Relaxed surfaces of SrAuGa (Imm2)

Miller indices refer to the conventional cell with roughly a = 4.7 Å, b = 7.9 Å, c = 8.0 Å. A slab's termination, or an adsorbate's site, needn't be the most stable one. Unless it was free, the lattice is the bulk crystal's, which may come from another functional.

A (011) slab (4 Au, 4 Ga and 4 Sr atoms), relaxed in RPBE with the first 6 atoms held:
12
Lattice="4.6712 0 0 2.3356 5.7546 0 0 0 24.6058" pbc="T T F"
Au 2.336 2.263 10.257
Ga 4.671 3.426 11.034
Sr 2.336 5.724 11.151
Au 4.671 4.851 13.454
Sr 2.336 2.431 13.59
Ga 2.336 5.639 14.609
Sr 4.671 2.493 7.866
Au 2.336 4.913 7.892
Ga 4.671 5.677 8.767
Au 4.671 2.405 16.061
Ga 2.336 3.587 16.612
Sr 2.336 0.146 16.911

A (011) slab (4 Au, 4 Ga and 4 Sr atoms), relaxed in RPBE with the first 7 atoms held:
12
Lattice="4.6712 0 0 2.3356 5.7546 0 0 0 24.6058" pbc="T T F"
Sr 4.671 2.493 6.616
Au 2.336 4.913 6.642
Ga 4.671 5.677 7.517
Au 2.336 2.263 9.007
Ga 4.671 3.426 9.784
Sr 2.336 5.724 9.901
Au 4.671 4.851 12.204
Sr 2.336 2.406 12.243
Ga 2.336 5.705 13.369
Au 4.671 2.459 14.75
Ga 2.336 3.649 15.269
Sr 2.336 0.208 15.64

A (011) slab (4 Au, 4 Ga and 4 Sr atoms), relaxed in RPBE with the first 7 atoms held:
12
Lattice="4.6712 0 0 2.3356 5.7546 0 0 0 24.6058" pbc="T T F"
Sr 2.336 0.146 6.445
Ga 2.336 3.587 6.743
Au 4.671 2.405 7.295
Ga 2.336 5.639 8.747
Sr 2.336 2.431 9.766
Au 4.671 4.851 9.901
Sr 2.336 5.724 12.204
Ga 4.671 3.424 12.271
Au 2.336 2.31 13.126
Ga 4.671 5.747 14.603
Sr 4.671 2.562 15.476
Au 2.336 4.978 15.467

A (011) slab with H2O added as an adsorbate (8 Au, 8 Ga, 2 H, 1 O and 8 Sr atoms), relaxed in RPBE with the first 14 atoms held:
27
Lattice="2.3356 5.7546 0 -7.0068 5.7546 0 0 0 24.6058" pbc="T T F"
Sr 0 2.493 6.616
Au -2.336 4.913 6.642
Sr -2.336 8.248 6.616
Au -4.671 10.668 6.642
Ga -4.671 5.677 7.517
Ga 0 5.677 7.517
Au -2.336 2.263 9.007
Au -4.671 8.018 9.007
Ga 0 3.426 9.784
Ga -2.336 9.18 9.784
Sr -2.336 5.724 9.901
Sr -4.671 11.478 9.901
Au -4.671 4.851 12.204
Au 0 4.851 12.204
Sr -2.339 2.402 12.245
Sr -4.672 8.154 12.23
Ga -2.317 5.721 13.373
Ga 2.32 5.719 13.384
Au -2.334 8.219 14.723
Au -0.013 2.497 14.753
Ga -2.352 3.687 15.242
Ga -4.666 9.404 15.24
Sr -4.678 5.978 15.622
Sr 0 5.964 15.745
H -0.935 2.113 17.377
O -1.391 1.441 17.948
H -2.008 1.982 18.471
